Relaxed structures from a DFT study of S at the Σ5 (310)[001] symmetric tilt grain boundary in fcc Rh

They can include metastable forms and reference structures, such as a clean host or a free molecule. Learned potentials proposed many of the starting structures, and made any amorphous part.

A bicrystal and its third vector (Rh152S), relaxed in r2SCAN:
153
Lattice="7.6012 6.0093 0.0072 -7.6012 6.0093 0.0072 0 0.0283 23.6509" pbc="T T T"
Rh -1.899 2.766 0.575
Rh 1.894 2.767 0.583
Rh -1.901 8.776 0.583
Rh 1.896 8.776 0.583
Rh -0.002 0.865 1
Rh -3.807 6.872 0.99
Rh -0.002 6.873 1.001
Rh 3.802 6.872 0.99
Rh -5.707 5.084 1.756
Rh -1.904 5.081 1.76
Rh 1.899 5.081 1.767
Rh 5.702 5.084 1.756
Rh -3.804 3.277 2.256
Rh -0.002 3.273 2.274
Rh 3.799 3.277 2.256
Rh -0.002 9.285 2.264
Rh -1.901 7.488 2.85
Rh 1.897 7.488 2.85
Rh -5.703 7.488 2.862
Rh 5.698 7.488 2.855
Rh -3.806 5.673 3.476
Rh -0.002 5.671 3.49
Rh 3.802 5.673 3.476
Rh -0.002 11.683 3.485
Rh -1.907 3.869 4.106
Rh 1.902 3.869 4.113
Rh -1.902 9.88 4.108
Rh 1.898 9.88 4.108
Rh -0.002 2.07 4.696
Rh -3.805 8.087 4.685
Rh -0.002 8.087 4.682
Rh 3.801 8.087 4.685
Rh -5.704 6.293 5.275
Rh -1.917 6.3 5.26
Rh 1.912 6.3 5.26
Rh 5.699 6.293 5.267
Rh -3.81 4.482 5.883
Rh -0.002 4.495 5.863
Rh 3.805 4.482 5.883
Rh -0.002 10.5 5.89
Rh -1.9 2.674 6.508
Rh 1.895 2.674 6.515
Rh -1.891 8.686 6.495
Rh 1.887 8.686 6.495
Rh -0.002 0.888 7.116
Rh -3.809 6.903 7.081
Rh -0.002 6.901 7.073
Rh 3.805 6.903 7.081
Rh -1.902 5.105 7.629
Rh 1.898 5.106 7.636
Rh -5.718 5.103 7.67
Rh 5.713 5.103 7.67
Rh -0.002 3.297 8.248
Rh -3.805 3.29 8.268
Rh 3.8 3.29 8.268
Rh -0.002 9.298 8.295
Rh -1.903 7.489 8.915
Rh 1.899 7.489 8.915
Rh -5.728 7.486 8.962
Rh 5.724 7.486 8.954
Rh -3.805 5.71 9.459
Rh 3.801 5.71 9.458
Rh -0.002 5.755 9.485
Rh -0.002 11.702 9.552
Rh -1.933 3.914 9.977
Rh 1.93 3.914 9.985
Rh -1.916 9.869 10.003
Rh 1.912 9.869 10.003
Rh -3.813 8.116 10.766
Rh -0.002 8.144 10.813
Rh 3.809 8.116 10.765
S -0.001 3.78 11.162
Rh -5.581 6.099 11.249
Rh 5.578 6.099 11.242
Rh -1.955 6.263 11.238
Rh 1.952 6.263 11.238
Rh -0.002 1.596 11.745
Rh -2.023 3.303 12.443
Rh -1.919 9.283 12.406
Rh 1.915 9.282 12.406
Rh 2.019 3.303 12.45
Rh -3.806 5.194 12.921
Rh 3.803 5.194 12.92
Rh -0.002 5.26 12.861
Rh -0.002 11.144 12.857
Rh -5.694 6.976 13.605
Rh -1.912 6.979 13.625
Rh 1.908 6.979 13.625
Rh 5.691 6.976 13.598
Rh -0.002 8.767 14.119
Rh -0.002 2.801 14.193
Rh -3.782 8.787 14.173
Rh 3.778 8.787 14.173
Rh -5.721 4.57 14.711
Rh 5.717 4.57 14.711
Rh -1.913 4.586 14.76
Rh 1.909 4.586 14.767
Rh -0.002 0.382 15.346
Rh -3.813 6.39 15.358
Rh -0.002 6.384 15.361
Rh 3.809 6.39 15.358
Rh -1.9 2.187 15.973
Rh 1.896 2.187 15.98
Rh -1.888 8.189 15.983
Rh 1.884 8.189 15.983
Rh -3.811 3.982 16.563
Rh -0.002 3.982 16.578
Rh 3.807 3.982 16.563
Rh -0.002 9.985 16.558
Rh -5.709 5.769 17.125
Rh -1.893 5.771 17.147
Rh 5.704 5.769 17.125
Rh 1.889 5.771 17.154
Rh -0.002 1.567 17.761
Rh -3.802 7.577 17.754
Rh -0.002 7.586 17.784
Rh 3.798 7.577 17.754
Rh -1.904 3.377 18.38
Rh 1.9 3.377 18.388
Rh -1.904 9.387 18.384
Rh 1.9 9.387 18.384
Rh -3.804 5.17 18.953
Rh -0.002 5.174 18.98
Rh 3.799 5.17 18.953
Rh -0.002 11.172 18.956
Rh -5.702 6.959 19.54
Rh -1.907 6.964 19.543
Rh 1.902 6.964 19.543
Rh 5.698 6.959 19.532
Rh -0.002 2.755 20.16
Rh -3.804 8.765 20.166
Rh -0.002 8.766 20.168
Rh 3.8 8.765 20.166
Rh -5.7 4.569 20.79
Rh -1.904 4.571 20.791
Rh 1.899 4.571 20.798
Rh 5.695 4.569 20.79
Rh -0.002 0.355 21.371
Rh -3.805 6.368 21.383
Rh -0.002 6.368 21.392
Rh 3.8 6.368 21.383
Rh -1.9 2.165 21.868
Rh 1.896 2.165 21.875
Rh -1.903 8.175 21.881
Rh 1.899 8.175 21.881
Rh -3.805 3.953 22.663
Rh -0.002 3.952 22.661
Rh 3.8 3.953 22.663
Rh -0.002 9.961 22.656
Rh -5.708 5.856 23.057
Rh -1.903 5.857 23.062
Rh 1.898 5.857 23.069
Rh 5.703 5.856 23.057
